Relaxed structures from a DFT study of Mg in place of Ga at the 180° domain wall on (21-30) in wurtzite GaN

They can include metastable forms and reference structures, such as a clean host or a free molecule. Learned potentials proposed many of the starting structures, and made any amorphous part.

The defect with the wall at one place (Ga107MgN108, charge -1), relaxed in r2SCAN+rVV10:
216
Lattice="10.3488 0 0 0 8.4054 0 -0.0001 2.9988 28.1843" pbc="T T T"
N 2.784 0.243 0.396
N 7.957 0.244 0.398
Ga 4.759 0.259 0.396
Ga 9.933 0.26 0.402
N 0.196 2.031 0.749
Ga 2.172 2.012 0.743
N 5.369 2.031 0.747
Ga 7.345 2.014 0.743
N 2.778 5.656 1.444
N 7.952 5.657 1.445
Ga 4.758 5.661 1.45
Ga 9.932 5.662 1.453
Ga 2.149 7.442 1.748
Ga 7.323 7.443 1.748
N 0.21 7.451 1.768
N 5.384 7.451 1.765
Ga 4.734 2.649 2.449
Ga 9.909 2.649 2.45
N 2.792 2.65 2.459
N 7.966 2.651 2.459
N 0.206 4.442 2.807
Ga 2.149 4.447 2.793
N 5.38 4.442 2.805
Ga 7.323 4.448 2.793
N 2.787 8.052 3.492
Ga 4.734 8.055 3.496
N 7.961 8.052 3.492
Ga 9.908 8.055 3.497
N 0.2 1.448 3.843
Ga 2.148 1.444 3.841
N 5.374 1.448 3.842
Ga 7.323 1.445 3.841
N 2.787 5.046 4.532
Ga 4.734 5.046 4.536
N 7.961 5.047 4.533
Ga 9.909 5.047 4.537
N 0.2 6.848 4.877
Ga 2.15 6.849 4.875
N 5.374 6.848 4.877
Ga 7.324 6.849 4.875
N 2.787 2.046 5.574
Ga 4.737 2.045 5.577
N 7.961 2.046 5.575
Ga 9.912 2.046 5.577
N 0.2 3.848 5.918
Ga 2.147 3.848 5.915
N 5.374 3.848 5.918
Ga 7.322 3.848 5.915
N 2.787 7.446 6.608
Ga 4.736 7.45 6.61
N 7.961 7.446 6.608
Ga 9.91 7.45 6.609
N 0.199 0.842 6.958
Ga 2.147 0.839 6.955
N 5.374 0.843 6.96
Ga 7.321 0.84 6.956
N 2.793 4.452 7.645
N 7.967 4.453 7.646
Ga 4.736 4.447 7.659
Ga 9.911 4.447 7.658
N 0.205 6.244 7.989
Ga 2.148 6.245 8.002
N 5.379 6.244 7.992
Ga 7.322 6.246 8.002
N 2.797 1.442 8.686
N 7.971 1.443 8.687
Ga 4.736 1.451 8.704
Ga 9.911 1.451 8.703
N 0.192 3.237 9.003
Ga 2.172 3.232 9
N 5.365 3.237 9.007
Ga 7.345 3.233 9.002
N 2.783 6.863 9.703
Ga 4.759 6.881 9.708
N 7.956 6.865 9.703
Ga 9.932 6.882 9.703
Ga 2.172 8.634 10.055
Ga 7.346 8.635 10.056
N 0.197 8.651 10.053
N 5.37 8.651 10.056
N 2.238 3.843 10.837
N 7.412 3.844 10.838
Ga 0.262 3.86 10.85
Ga 5.437 3.86 10.854
Ga 2.85 5.613 11.198
N 4.826 5.632 11.187
Ga 8.025 5.615 11.197
N 10 5.631 11.177
Ga 0.261 9.262 11.906
N 2.242 9.257 11.887
Ga 5.436 9.262 11.909
N 7.415 9.258 11.888
Ga 2.868 2.638 12.206
N 4.808 2.647 12.207
Ga 8.044 2.639 12.207
N 9.982 2.646 12.201
Ga 0.283 6.25 12.892
Ga 5.457 6.249 12.905
N 2.226 6.252 12.897
N 7.397 6.252 12.897
N 4.81 8.042 13.25
N 9.984 8.039 13.241
Ga 2.867 8.047 13.251
Ga 8.042 8.047 13.251
N 2.226 3.246 13.934
N 7.402 3.248 13.936
Ga 0.276 3.251 13.951
Ga 5.455 3.251 13.955
Ga 2.862 5.045 14.298
N 4.811 5.049 14.282
Ga 8.043 5.048 14.297
N 9.989 5.054 14.259
Ga 0.277 8.64 14.99
N 2.226 8.645 14.976
Ga 5.452 8.647 14.995
N 7.398 8.646 14.977
Ga 2.857 2.044 15.333
N 4.809 2.042 15.321
Ga 8.039 2.043 15.333
N 9.987 2.028 15.304
Ga 0.266 5.636 16.023
N 2.224 5.647 16.015
Ga 5.448 5.648 16.027
N 7.39 5.654 16.011
Ga 2.853 7.446 16.378
N 4.804 7.449 16.368
Ga 8.038 7.447 16.376
N 9.985 7.449 16.364
N 2.223 2.644 17.055
Ga 5.447 2.644 17.067
N 7.388 2.636 17.056
Ga 0.265 2.661 17.053
N 9.953 4.422 17.318
N 4.821 4.444 17.399
Ga 8.046 4.442 17.401
Ga 2.861 4.451 17.426
N 2.22 8.049 18.103
Ga 0.262 8.054 18.122
Ga 5.446 8.052 18.108
N 7.388 8.051 18.096
Ga 8.04 9.849 18.449
N 4.8 9.851 18.45
N 9.985 9.868 18.441
Ga 2.848 9.85 18.451
Mg 0.252 5.043 19.142
N 2.293 5.044 19.143
Ga 5.447 5.045 19.144
N 7.401 5.043 19.143
Ga 2.859 6.83 19.487
N 4.82 6.855 19.494
Ga 8.046 6.856 19.492
N 9.953 6.93 19.508
N 2.219 10.445 20.189
Ga 5.446 10.446 20.184
N 7.389 10.436 20.185
Ga 0.259 10.452 20.197
N 4.82 3.838 20.539
Ga 8.046 3.835 20.535
Ga 2.86 3.852 20.515
N 9.954 3.788 20.601
Ga 0.264 7.446 21.213
N 2.223 7.446 21.229
Ga 5.446 7.447 21.224
N 7.388 7.446 21.238
Ga 2.854 9.245 21.566
N 4.805 9.248 21.579
Ga 8.043 9.243 21.568
N 9.986 9.241 21.6
Ga 0.265 4.427 22.26
N 2.223 4.44 22.271
Ga 5.448 4.442 22.262
N 7.389 4.445 22.277
Ga 2.854 6.241 22.602
N 4.805 6.243 22.617
Ga 8.04 6.242 22.605
N 9.986 6.238 22.622
N 2.224 9.848 23.315
Ga 5.449 9.848 23.302
N 7.398 9.849 23.313
Ga 0.271 9.851 23.311
Ga 2.863 3.245 23.641
Ga 8.044 3.245 23.643
N 4.811 3.243 23.66
N 9.988 3.243 23.686
Ga 0.276 6.844 24.337
Ga 5.452 6.846 24.336
N 2.226 6.842 24.351
N 7.401 6.843 24.352
Ga 2.867 8.641 24.681
N 4.815 8.644 24.7
Ga 8.043 8.642 24.681
N 9.99 8.643 24.707
Ga 0.281 3.845 25.397
N 2.225 3.85 25.39
Ga 5.454 3.843 25.385
N 7.397 3.85 25.389
Ga 2.869 5.643 25.73
N 4.812 5.641 25.734
Ga 8.045 5.643 25.731
N 9.986 5.642 25.741
N 2.222 9.245 26.429
N 7.396 9.246 26.429
Ga 0.282 9.253 26.433
Ga 5.457 9.254 26.429
Ga 2.85 11.035 26.728
N 4.829 11.039 26.748
Ga 8.025 11.036 26.73
N 10.005 11.039 26.758
Ga 0.262 6.28 27.439
N 2.239 6.26 27.447
Ga 5.436 6.279 27.436
N 7.412 6.261 27.447
Ga 2.849 8.032 27.782
N 4.825 8.049 27.797
Ga 8.024 8.033 27.782
N 10 8.049 27.802

The defect with the wall at one place (Ga107MgN108, charge -1), relaxed in r2SCAN+rVV10:
216
Lattice="10.3488 0 0 0 8.4054 0 -0.0001 2.9988 28.1843" pbc="T T T"
N 2.777 0.244 0.388
N 7.951 0.242 0.386
Ga 4.752 0.259 0.403
Ga 9.927 0.259 0.399
N 0.188 2.031 0.726
Ga 2.164 2.014 0.747
N 5.363 2.031 0.737
Ga 7.338 2.012 0.747
N 2.774 5.658 1.438
N 7.947 5.656 1.436
Ga 4.753 5.661 1.458
Ga 9.928 5.661 1.455
N 0.206 7.451 1.75
Ga 2.145 7.444 1.756
Ga 7.321 7.443 1.755
N 5.381 7.451 1.757
Ga 9.905 2.649 2.441
N 2.791 2.651 2.447
N 7.963 2.651 2.446
Ga 4.732 2.648 2.454
N 0.204 4.438 2.79
Ga 2.147 4.447 2.8
N 5.379 4.441 2.799
Ga 7.322 4.447 2.8
N 2.786 8.052 3.486
Ga 4.734 8.055 3.504
N 7.963 8.051 3.483
Ga 9.912 8.055 3.5
Ga 2.145 1.447 3.846
N 5.377 1.448 3.831
Ga 7.327 1.445 3.847
N 0.2 1.453 3.808
N 2.791 5.046 4.526
Ga 4.737 5.046 4.544
N 7.963 5.044 4.526
Ga 9.911 5.039 4.539
N 0.202 6.833 4.854
Ga 2.149 6.848 4.882
N 5.379 6.847 4.87
Ga 7.331 6.849 4.883
Ga 4.74 2.048 5.576
N 7.965 2.046 5.564
Ga 9.923 2.036 5.572
N 2.799 2.053 5.56
N 0.203 3.848 5.914
Ga 2.15 3.847 5.925
N 5.384 3.848 5.917
Ga 7.336 3.845 5.927
N 2.8 7.441 6.606
Ga 4.742 7.448 6.616
N 7.965 7.449 6.604
Ga 9.924 7.465 6.602
N 0.236 0.821 6.867
Ga 2.144 0.841 6.95
N 5.367 0.843 6.948
Ga 7.327 0.85 6.976
N 2.801 4.451 7.645
N 7.968 4.449 7.653
Ga 4.743 4.451 7.657
Ga 9.927 4.454 7.671
Ga 2.148 6.248 7.999
Ga 7.34 6.25 8.001
N 0.203 6.268 7.99
N 5.388 6.251 7.999
N 2.787 1.443 8.693
Ga 4.74 1.445 8.694
N 7.894 1.443 8.693
Mg 9.936 1.442 8.691
Ga 7.329 3.23 9.036
Ga 2.143 3.255 9.042
N 5.368 3.254 9.043
N 0.235 3.33 9.057
N 2.799 6.835 9.734
Ga 4.742 6.845 9.734
N 7.969 6.845 9.738
Ga 9.929 6.852 9.746
Ga 2.142 8.639 10.085
N 5.367 8.643 10.088
Ga 7.328 8.657 10.065
N 0.235 8.593 10.15
N 2.8 3.845 10.787
Ga 4.742 3.846 10.774
N 7.965 3.845 10.779
Ga 9.924 3.845 10.763
N 0.202 5.64 11.15
Ga 2.145 5.643 11.117
N 5.383 5.647 11.129
Ga 7.334 5.645 11.115
N 2.798 9.249 11.827
Ga 4.74 9.247 11.812
N 7.965 9.245 11.82
Ga 9.923 9.231 11.809
N 0.201 2.638 12.172
Ga 2.148 2.641 12.155
N 5.382 2.643 12.167
Ga 7.333 2.641 12.152
N 2.789 6.248 12.863
Ga 4.739 6.247 12.852
N 7.963 6.247 12.865
Ga 9.916 6.251 12.861
N 0.2 8.047 13.236
Ga 2.143 8.05 13.193
N 5.377 8.048 13.21
Ga 7.325 8.049 13.191
N 2.787 3.242 13.901
Ga 4.735 3.245 13.885
N 7.962 3.242 13.901
Ga 9.912 3.244 13.886
Ga 2.144 5.041 14.231
N 5.372 5.044 14.249
Ga 7.321 5.04 14.231
N 0.198 5.042 14.257
Ga 4.733 8.648 14.935
Ga 9.907 8.649 14.946
N 2.791 8.654 14.939
N 7.963 8.654 14.939
N 0.202 2.041 15.29
Ga 2.143 2.042 15.28
N 5.376 2.04 15.284
Ga 7.318 2.042 15.28
N 2.791 5.646 15.979
N 7.966 5.644 15.979
Ga 4.731 5.653 15.979
Ga 9.906 5.653 15.983
N 0.183 7.438 16.308
Ga 2.162 7.436 16.279
N 5.358 7.439 16.298
Ga 7.338 7.434 16.278
N 2.776 2.661 16.997
Ga 4.751 2.678 16.985
N 7.949 2.66 16.997
Ga 9.926 2.679 16.989
Ga 2.163 4.432 17.332
N 5.363 4.448 17.347
Ga 7.338 4.431 17.331
N 0.188 4.448 17.351
N 2.231 8.048 18.132
N 7.404 8.046 18.13
Ga 0.255 8.063 18.136
Ga 5.428 8.063 18.13
Ga 2.842 9.817 18.477
N 4.819 9.834 18.48
Ga 8.016 9.816 18.477
N 9.992 9.834 18.483
Ga 0.256 5.06 19.186
N 2.236 5.055 19.179
Ga 5.43 5.059 19.184
N 7.41 5.054 19.178
Ga 2.865 6.841 19.482
N 4.804 6.849 19.499
Ga 8.039 6.84 19.482
N 9.978 6.849 19.502
Ga 0.279 10.453 20.184
N 2.221 10.454 20.193
Ga 5.453 10.452 20.183
N 7.396 10.454 20.193
Ga 2.865 3.846 20.527
N 4.808 3.84 20.539
Ga 8.039 3.845 20.527
N 9.982 3.84 20.541
N 7.401 7.45 21.226
Ga 0.28 7.453 21.231
N 2.227 7.45 21.226
Ga 5.454 7.453 21.23
Ga 2.865 9.248 21.575
Ga 8.039 9.248 21.575
N 4.814 9.252 21.576
N 9.988 9.252 21.577
Ga 0.279 4.445 22.271
N 2.227 4.445 22.267
Ga 5.453 4.444 22.27
N 7.401 4.444 22.266
Ga 2.864 6.247 22.609
N 4.814 6.246 22.61
Ga 8.038 6.247 22.608
N 9.988 6.246 22.61
Ga 0.276 9.849 23.311
N 2.227 9.85 23.308
Ga 5.45 9.849 23.311
N 7.401 9.85 23.308
Ga 2.866 3.246 23.649
Ga 8.041 3.246 23.648
N 4.814 3.246 23.652
N 9.988 3.246 23.652
Ga 0.278 6.848 24.343
N 2.227 6.845 24.342
Ga 5.452 6.848 24.344
N 7.401 6.844 24.342
Ga 2.867 8.643 24.69
N 4.814 8.646 24.693
Ga 8.041 8.643 24.689
N 9.989 8.646 24.692
Ga 0.277 3.845 25.391
Ga 5.452 3.845 25.392
N 2.221 3.851 25.379
N 7.395 3.85 25.379
Ga 2.867 5.644 25.735
N 4.809 5.642 25.725
Ga 8.041 5.644 25.735
N 9.983 5.642 25.722
N 2.217 9.246 26.421
N 7.391 9.245 26.42
Ga 0.277 9.255 26.436
Ga 5.452 9.255 26.438
Ga 2.843 11.037 26.735
N 4.823 11.04 26.74
Ga 8.017 11.036 26.734
N 9.996 11.04 26.737
Ga 0.256 6.28 27.437
N 2.233 6.263 27.436
Ga 5.429 6.279 27.442
N 7.405 6.261 27.436
Ga 2.842 8.034 27.79
N 4.818 8.049 27.79
Ga 8.016 8.032 27.789
N 9.991 8.049 27.786

The defect with the wall at one place (Ga107MgN108, charge -1), relaxed in r2SCAN+rVV10:
216
Lattice="10.3488 0 0 0 8.4054 0 -0.0001 2.9988 28.1843" pbc="T T T"
N 2.78 0.243 0.389
N 7.955 0.243 0.39
Ga 4.756 0.26 0.398
Ga 9.93 0.26 0.398
N 0.192 2.031 0.741
Ga 2.168 2.013 0.744
N 5.366 2.031 0.741
Ga 7.343 2.013 0.745
N 2.775 5.657 1.438
N 7.949 5.657 1.438
Ga 4.755 5.661 1.452
Ga 9.929 5.662 1.451
Ga 2.147 7.443 1.748
Ga 7.321 7.443 1.749
N 0.207 7.452 1.757
N 5.381 7.452 1.758
Ga 9.907 2.649 2.449
Ga 4.732 2.649 2.45
N 2.79 2.65 2.452
N 7.964 2.651 2.453
N 0.204 4.442 2.796
Ga 2.147 4.448 2.793
N 5.378 4.442 2.799
Ga 7.321 4.448 2.794
N 2.785 8.052 3.484
Ga 4.732 8.055 3.498
N 7.959 8.052 3.485
Ga 9.907 8.055 3.496
N 0.198 1.448 3.833
Ga 2.147 1.444 3.842
N 5.373 1.448 3.836
Ga 7.322 1.444 3.843
N 2.786 5.047 4.524
Ga 4.733 5.046 4.537
N 7.96 5.047 4.526
Ga 9.907 5.048 4.533
N 0.199 6.848 4.868
Ga 2.149 6.849 4.875
N 5.373 6.848 4.871
Ga 7.323 6.849 4.877
N 2.787 2.046 5.567
Ga 4.737 2.045 5.578
N 7.961 2.046 5.569
Ga 9.912 2.045 5.576
N 0.2 3.847 5.902
Ga 2.147 3.847 5.914
N 5.374 3.847 5.911
Ga 7.321 3.848 5.916
N 2.787 7.446 6.602
Ga 4.736 7.45 6.613
N 7.961 7.447 6.604
Ga 9.91 7.451 6.611
N 0.198 0.842 6.95
Ga 2.145 0.839 6.957
N 5.375 0.842 6.954
Ga 7.323 0.841 6.961
Ga 9.912 4.445 7.649
N 2.795 4.453 7.635
N 7.967 4.452 7.639
Ga 4.737 4.446 7.658
N 0.205 6.24 7.979
Ga 2.146 6.244 8.001
N 5.38 6.243 7.988
Ga 7.323 6.246 8.005
N 2.799 1.441 8.68
N 7.972 1.444 8.687
Ga 4.736 1.451 8.705
Ga 9.915 1.453 8.708
N 0.2 3.24 8.979
Ga 2.173 3.234 9
N 5.364 3.237 9
Ga 7.346 3.236 9.005
N 2.782 6.86 9.698
Ga 4.755 6.878 9.711
N 7.958 6.864 9.7
Ga 9.937 6.875 9.705
N 0.206 8.637 10.034
Ga 2.174 8.632 10.055
N 5.368 8.647 10.051
Ga 7.346 8.634 10.061
N 2.238 3.842 10.831
Ga 0.252 3.85 10.844
N 7.396 3.854 10.835
Ga 5.431 3.863 10.853
Ga 2.836 5.612 11.201
N 4.814 5.633 11.192
Ga 8.027 5.614 11.201
N 10.001 5.634 11.184
Ga 0.252 9.275 11.889
N 2.243 9.257 11.882
Ga 5.429 9.261 11.908
N 7.397 9.251 11.893
N 9.947 2.621 12.111
Ga 2.867 2.643 12.217
N 4.816 2.645 12.202
Ga 8.048 2.635 12.191
Ga 0.269 6.256 12.917
N 2.22 6.252 12.905
Ga 5.453 6.253 12.903
N 7.388 6.256 12.898
Ga 2.852 8.049 13.248
Ga 8.045 8.048 13.247
N 9.985 8.062 13.244
N 4.798 8.044 13.256
Mg 0.255 3.245 13.94
N 2.296 3.244 13.939
Ga 5.453 3.249 13.95
N 7.404 3.244 13.942
Ga 2.863 5.027 14.288
N 4.823 5.057 14.293
Ga 8.049 5.054 14.294
N 9.956 5.131 14.306
N 2.221 8.643 14.989
Ga 5.451 8.644 14.989
N 7.391 8.634 14.986
Ga 0.263 8.651 15.001
N 4.822 2.037 15.338
Ga 8.047 2.034 15.334
Ga 2.86 2.052 15.312
N 9.955 1.988 15.398
Ga 0.266 5.644 16.012
N 2.224 5.645 16.028
Ga 5.448 5.646 16.024
N 7.389 5.646 16.038
Ga 2.855 7.445 16.366
N 4.806 7.446 16.38
Ga 8.044 7.443 16.368
N 9.987 7.439 16.4
Ga 0.265 2.626 17.059
N 2.224 2.639 17.07
Ga 5.448 2.642 17.062
N 7.39 2.644 17.078
Ga 2.854 4.441 17.402
N 4.806 4.443 17.417
Ga 8.04 4.441 17.405
N 9.987 4.438 17.421
N 2.224 8.047 18.114
Ga 5.45 8.047 18.101
N 7.398 8.048 18.112
Ga 0.273 8.05 18.108
Ga 2.86 9.849 18.445
Ga 8.042 9.849 18.448
N 4.81 9.846 18.461
N 9.987 9.846 18.486
Ga 0.275 5.042 19.137
Ga 5.451 5.043 19.137
N 2.225 5.045 19.151
N 7.399 5.045 19.151
Ga 2.863 6.845 19.486
N 4.813 6.845 19.498
Ga 8.04 6.846 19.486
N 9.988 6.843 19.505
Ga 0.278 10.449 20.193
N 2.229 10.448 20.195
Ga 5.452 10.448 20.181
N 7.4 10.448 20.194
Ga 2.865 3.845 20.525
N 4.814 3.844 20.536
Ga 8.04 3.844 20.526
N 9.989 3.846 20.542
Ga 0.278 7.446 21.224
N 2.228 7.447 21.231
Ga 5.453 7.446 21.22
N 7.402 7.447 21.231
Ga 2.867 9.247 21.569
N 4.816 9.247 21.579
Ga 8.041 9.248 21.569
N 9.99 9.246 21.587
Ga 0.28 4.445 22.263
N 2.229 4.445 22.268
Ga 5.454 4.444 22.26
N 7.403 4.445 22.269
Ga 2.867 6.246 22.608
N 4.817 6.245 22.615
Ga 8.042 6.246 22.608
N 9.991 6.245 22.619
Ga 0.279 9.847 23.31
N 2.23 9.848 23.312
Ga 5.454 9.847 23.305
N 7.404 9.848 23.312
Ga 2.87 3.244 23.643
Ga 8.044 3.244 23.643
N 4.817 3.245 23.654
N 9.992 3.245 23.656
Ga 0.281 6.848 24.342
N 2.23 6.844 24.347
Ga 5.456 6.847 24.34
N 7.404 6.844 24.347
Ga 2.871 8.642 24.685
N 4.818 8.645 24.697
Ga 8.045 8.642 24.685
N 9.992 8.645 24.7
Ga 0.281 3.845 25.387
N 2.225 3.85 25.381
Ga 5.456 3.844 25.386
N 7.399 3.85 25.381
Ga 2.871 5.643 25.732
N 4.813 5.641 25.729
Ga 8.045 5.643 25.733
N 9.987 5.641 25.731
N 2.221 9.246 26.424
N 7.395 9.246 26.424
Ga 0.282 9.255 26.435
Ga 5.456 9.255 26.433
Ga 2.848 11.036 26.729
N 4.828 11.041 26.742
Ga 8.022 11.036 26.73
N 10.002 11.041 26.743
Ga 0.26 6.279 27.439
N 2.236 6.261 27.441
Ga 5.434 6.279 27.438
N 7.411 6.261 27.441
Ga 2.847 8.032 27.784
N 4.823 8.049 27.792
Ga 8.021 8.032 27.784
N 9.996 8.049 27.792

The defect with the wall at one place (Ga107MgN108, charge -1), relaxed in r2SCAN+rVV10:
216
Lattice="10.3488 0 0 0 8.4054 0 -0.0001 2.9988 28.1843" pbc="T T T"
N 2.779 0.243 0.389
N 7.953 0.243 0.389
Ga 4.755 0.26 0.398
Ga 9.929 0.26 0.398
N 0.191 2.031 0.74
Ga 2.167 2.013 0.743
N 5.365 2.031 0.74
Ga 7.341 2.013 0.743
N 2.773 5.657 1.438
N 7.947 5.657 1.438
Ga 4.753 5.661 1.452
Ga 9.927 5.662 1.451
Ga 2.145 7.442 1.748
Ga 7.319 7.443 1.749
N 0.205 7.452 1.757
N 5.38 7.452 1.758
Ga 4.73 2.649 2.449
Ga 9.905 2.65 2.448
N 2.788 2.651 2.451
N 7.962 2.651 2.451
N 0.202 4.442 2.797
Ga 2.145 4.448 2.794
N 5.376 4.442 2.8
Ga 7.319 4.448 2.794
N 2.783 8.051 3.485
Ga 4.73 8.055 3.498
N 7.957 8.051 3.485
Ga 9.904 8.055 3.496
N 0.196 1.448 3.831
Ga 2.144 1.444 3.839
N 5.37 1.448 3.833
Ga 7.319 1.444 3.84
N 2.783 5.047 4.526
Ga 4.73 5.048 4.538
N 7.957 5.048 4.525
Ga 9.905 5.048 4.534
N 0.196 6.849 4.869
Ga 2.146 6.849 4.877
N 5.37 6.849 4.872
Ga 7.321 6.85 4.877
N 2.784 2.046 5.564
Ga 4.732 2.045 5.574
N 7.957 2.047 5.564
Ga 9.907 2.045 5.571
N 0.197 3.845 5.903
Ga 2.145 3.847 5.918
N 5.37 3.846 5.911
Ga 7.319 3.848 5.918
N 2.784 7.448 6.605
Ga 4.734 7.449 6.618
N 7.958 7.45 6.605
Ga 9.909 7.449 6.615
N 0.196 0.845 6.945
Ga 2.143 0.845 6.955
N 5.372 0.846 6.95
Ga 7.32 0.846 6.958
N 2.785 4.444 7.641
N 7.958 4.446 7.639
Ga 9.907 4.447 7.643
Ga 4.731 4.448 7.652
N 0.196 6.242 7.984
Ga 2.142 6.241 7.996
N 5.372 6.246 7.992
Ga 7.319 6.244 7.997
N 2.791 1.449 8.676
Ga 4.733 1.446 8.698
Ga 9.912 1.444 8.7
N 7.966 1.452 8.681
N 0.204 3.244 9.005
Ga 2.144 3.243 9.045
N 5.375 3.242 9.024
Ga 7.317 3.248 9.044
N 2.794 6.839 9.72
N 7.969 6.85 9.72
Ga 9.911 6.848 9.742
Ga 4.731 6.855 9.745
N 0.2 8.626 10.023
Ga 2.172 8.632 10.039
N 5.361 8.641 10.041
Ga 7.344 8.639 10.045
N 2.785 3.858 10.74
Ga 4.759 3.879 10.749
N 7.936 3.875 10.735
Ga 9.925 3.869 10.735
N 0.191 5.646 11.091
Ga 2.163 5.626 11.099
Ga 7.339 5.638 11.095
N 5.361 5.654 11.095
N 2.244 9.245 11.87
N 7.397 9.242 11.881
Ga 0.257 9.274 11.875
Ga 5.432 9.264 11.894
N 9.976 2.603 12.143
N 4.838 2.632 12.222
Ga 8.04 2.607 12.231
Ga 2.849 2.615 12.252
N 2.241 6.253 12.929
Ga 5.432 6.265 12.948
N 7.403 6.261 12.927
Ga 0.251 6.264 12.956
Ga 2.857 8.041 13.241
Ga 8.05 8.042 13.24
N 9.986 8.067 13.24
N 4.798 8.054 13.253
Mg 0.264 3.246 13.939
N 2.295 3.245 13.948
Ga 5.459 3.248 13.942
N 7.405 3.246 13.949
Ga 2.866 5.028 14.282
N 4.821 5.048 14.299
Ga 8.052 5.055 14.287
N 9.955 5.122 14.313
N 2.225 8.645 14.985
N 7.396 8.638 14.982
Ga 0.268 8.656 15
Ga 5.456 8.65 14.989
Ga 2.865 2.049 15.319
N 4.826 2.041 15.34
Ga 8.052 2.033 15.341
N 9.96 1.99 15.401
Ga 0.271 5.644 16.018
N 2.228 5.643 16.029
Ga 5.453 5.646 16.029
N 7.393 5.644 16.038
Ga 2.857 7.444 16.362
N 4.809 7.447 16.377
Ga 8.046 7.443 16.364
N 9.99 7.44 16.396
Ga 0.269 2.626 17.061
N 2.227 2.639 17.073
Ga 5.452 2.642 17.064
N 7.393 2.644 17.08
Ga 2.857 4.441 17.403
N 4.809 4.443 17.419
Ga 8.042 4.442 17.406
N 9.989 4.438 17.423
N 2.227 8.046 18.112
Ga 5.452 8.047 18.099
N 7.401 8.048 18.11
Ga 0.275 8.051 18.107
Ga 2.863 9.848 18.447
Ga 8.044 9.849 18.449
N 4.813 9.846 18.461
N 9.99 9.845 18.487
Ga 0.277 5.042 19.139
Ga 5.453 5.044 19.139
N 2.227 5.045 19.152
N 7.402 5.045 19.153
Ga 2.865 6.846 19.485
N 4.815 6.845 19.497
Ga 8.041 6.846 19.485
N 9.99 6.843 19.504
Ga 0.28 10.448 20.194
N 2.23 10.448 20.196
Ga 5.454 10.447 20.182
N 7.402 10.448 20.195
Ga 2.867 3.844 20.526
N 4.816 3.844 20.537
Ga 8.042 3.844 20.526
N 9.99 3.845 20.543
Ga 0.279 7.446 21.224
N 2.23 7.447 21.23
Ga 5.455 7.446 21.22
N 7.404 7.447 21.23
Ga 2.868 9.247 21.57
N 4.817 9.247 21.579
Ga 8.043 9.248 21.57
N 9.991 9.246 21.588
Ga 0.28 4.445 22.264
N 2.23 4.445 22.269
Ga 5.455 4.444 22.26
N 7.404 4.445 22.269
Ga 2.868 6.246 22.607
N 4.817 6.245 22.615
Ga 8.043 6.246 22.607
N 9.991 6.245 22.619
Ga 0.28 9.847 23.311
N 2.231 9.848 23.312
Ga 5.454 9.848 23.306
N 7.404 9.848 23.312
Ga 2.87 3.244 23.644
Ga 8.045 3.244 23.644
N 4.818 3.245 23.654
N 9.992 3.245 23.657
Ga 0.281 6.848 24.342
N 2.23 6.844 24.347
Ga 5.456 6.847 24.34
N 7.404 6.844 24.347
Ga 2.871 8.642 24.686
N 4.818 8.645 24.697
Ga 8.045 8.642 24.686
N 9.992 8.645 24.701
Ga 0.281 3.845 25.388
N 2.225 3.85 25.381
Ga 5.456 3.844 25.386
N 7.399 3.85 25.381
Ga 2.87 5.643 25.732
N 4.812 5.641 25.729
Ga 8.045 5.643 25.732
N 9.987 5.641 25.73
N 2.221 9.246 26.424
N 7.395 9.246 26.424
Ga 0.281 9.255 26.435
Ga 5.456 9.255 26.433
Ga 2.848 11.036 26.73
N 4.827 11.041 26.743
Ga 8.022 11.036 26.73
N 10.002 11.041 26.744
Ga 0.259 6.279 27.438
N 2.236 6.261 27.44
Ga 5.433 6.279 27.437
N 7.41 6.261 27.44
Ga 2.846 8.032 27.784
N 4.822 8.049 27.792
Ga 8.02 8.032 27.784
N 9.995 8.049 27.792
